Relaxed point defects in La2AgZn5 (Cmcm)

Each is one defect in a periodic cell, named by the atoms that it adds and removes. Nearby atoms may have rearranged, and its site needn't be the most stable one. Unless it was free, the lattice is the bulk crystal's, which may come from another functional.

One interstitial H atom (Ag4HLa8Zn20), relaxed in r2SCAN with the lattice free:
33
Lattice="8.8619 -0.0006 0 -11.0767 -8.4078 0 22.1546 -0.0016 -9.1167" pbc="T T T"
Zn 17.728 -5.795 -8.989
Zn 22.134 -5.778 -8.981
La 26.58 -0.022 -9.032
Zn 17.718 -3.098 -8.113
Zn 22.148 -3.087 -8.113
Ag 8.883 -7.482 -6.845
Ag 13.257 -7.48 -6.845
H 15.49 -7.446 -6.845
La 11.066 -4.998 -6.845
La 15.505 -5.006 -6.845
Zn 15.412 -1.714 -6.845
Zn 20.011 -1.726 -6.845
Zn 13.286 -3.087 -5.578
Zn 17.718 -3.098 -5.578
Zn 4.411 -5.777 -4.71
Zn 8.866 -5.794 -4.702
La 17.718 -0.022 -4.659
La 2.205 -8.391 -4.554
Zn 11.071 -2.61 -4.425
Zn 15.503 -2.602 -4.428
Zn 2.209 -5.315 -3.553
Zn 6.638 -5.366 -3.546
Zn -0.008 -6.719 -2.282
Zn 4.423 -6.72 -2.292
La 4.425 -3.411 -2.282
La 8.856 -3.411 -2.293
Ag 6.639 -0.938 -2.288
Ag 11.07 -0.938 -2.287
Zn 2.207 -5.365 -1.028
Zn -2.222 -5.315 -1.022
Zn -2.222 -2.609 -0.149
Zn 2.21 -2.601 -0.146
La -2.226 -8.391 -0.02
